Relaxed surfaces of TiHfN (P3m1)

Miller indices refer to the conventional cell with roughly a = 3.1 Å, c = 4.9 Å. A slab's termination, or an adsorbate's site, needn't be the most stable one. Unless it was free, the lattice is the bulk crystal's, which may come from another functional.

A (01-11) slab (7 Hf, 7 N and 7 Ti atoms), relaxed in PBEsol with the first 9 atoms held:
21
Lattice="3.1033 0 0 -1.5517 5.617 0 0 0 29.5818" pbc="T T F"
Hf 1.552 5.21 12.22
N 1.552 1.166 12.383
Ti 0 2.563 12.642
Hf 1.552 0.879 14.58
N 0 2.452 14.743
Ti 1.552 3.849 15.002
Hf 0 2.165 16.94
N 1.552 3.738 17.103
Ti 0 5.135 17.362
Hf 1.552 2.708 7.534
N 0 4.223 7.652
Ti 1.552 5.595 8.023
Hf 0 3.89 9.893
N 1.552 5.495 10.056
Ti 1.552 1.298 10.257
Hf 1.552 3.454 19.324
N 0 5.025 19.46
Ti 0 0.818 19.651
Hf 0 4.818 21.633
Ti 1.552 2.052 21.844
N 0 0.74 21.85

A (0001) slab (3 Hf, 3 N and 3 Ti atoms), relaxed in PBEsol with the first 3 atoms held:
9
Lattice="3.1033 0 0 -1.5517 2.6876 0 0 0 27.2709" pbc="T T F"
Hf 0 1.792 12.432
N 1.552 0.896 13.735
Ti 0 0 14.839
Hf 0 1.792 7.52
N 1.552 0.896 8.812
Ti 0 0 9.89
Hf 0 1.792 17.372
N 1.552 0.896 18.688
Ti 0 0 19.728

A (01-12) slab (9 Hf, 9 N and 9 Ti atoms), relaxed in PBEsol with the first 9 atoms held:
27
Lattice="3.1033 0 0 0 7.2952 0 0 0 30.0981" pbc="T T F"
Ti 1.552 5.934 12.951
N 0 4.528 13.158
Hf 1.552 2.987 13.513
Ti 0 0.619 14.768
N 1.552 6.508 14.975
Hf 0 4.967 15.33
Ti 1.552 2.599 16.585
N 0 1.193 16.792
Hf 1.552 6.947 17.147
Ti 0 0.023 7.663
N 1.552 5.921 7.664
Hf 0 4.411 8.021
Ti 1.552 2.033 9.389
N 0 0.595 9.565
Hf 1.552 6.305 9.908
Ti 0 3.982 11.1
N 1.552 2.568 11.363
Hf 0 1.003 11.699
Ti 0 4.58 18.405
N 1.552 3.166 18.597
Hf 0 1.623 18.989
Ti 1.552 6.541 20.15
N 0 5.148 20.409
Hf 1.552 3.604 20.76
Ti 0 1.106 21.885
N 1.552 7.133 22.258
Hf 0 5.588 22.496

A (01-13) slab (10 Hf, 10 N and 10 Ti atoms), relaxed in PBEsol with the first 12 atoms held:
30
Lattice="3.1033 0 0 -1.5517 9.4517 0 0 0 28.74" pbc="T T F"
Ti 1.552 6.873 11.707
N 0 5.533 12.181
Hf 1.552 4.089 12.825
Ti 0 9.165 13.11
N 1.552 7.825 13.583
Hf 0 6.381 14.228
Ti 0 2.006 14.512
N 1.552 0.666 14.986
Hf 1.552 8.674 15.63
Ti 1.552 4.299 15.915
N 0 2.959 16.388
Hf 1.552 1.515 17.033
Ti 1.552 9.389 7.675
N 0 8.028 7.958
Hf 1.552 6.643 8.592
Ti 1.552 2.297 8.947
N 0 0.97 9.393
Hf 0 8.929 10.053
Ti 0 4.623 10.354
N 1.552 3.267 10.764
Hf 0 1.806 11.409
Ti 0 6.574 17.345
N 1.552 5.245 17.801
Hf 0 3.801 18.412
Ti 1.552 8.837 18.66
N 0 7.52 19.185
Hf 1.552 6.076 19.859
Ti 1.552 1.581 19.97
N 0 0.421 20.582
Hf 0 8.424 21.135
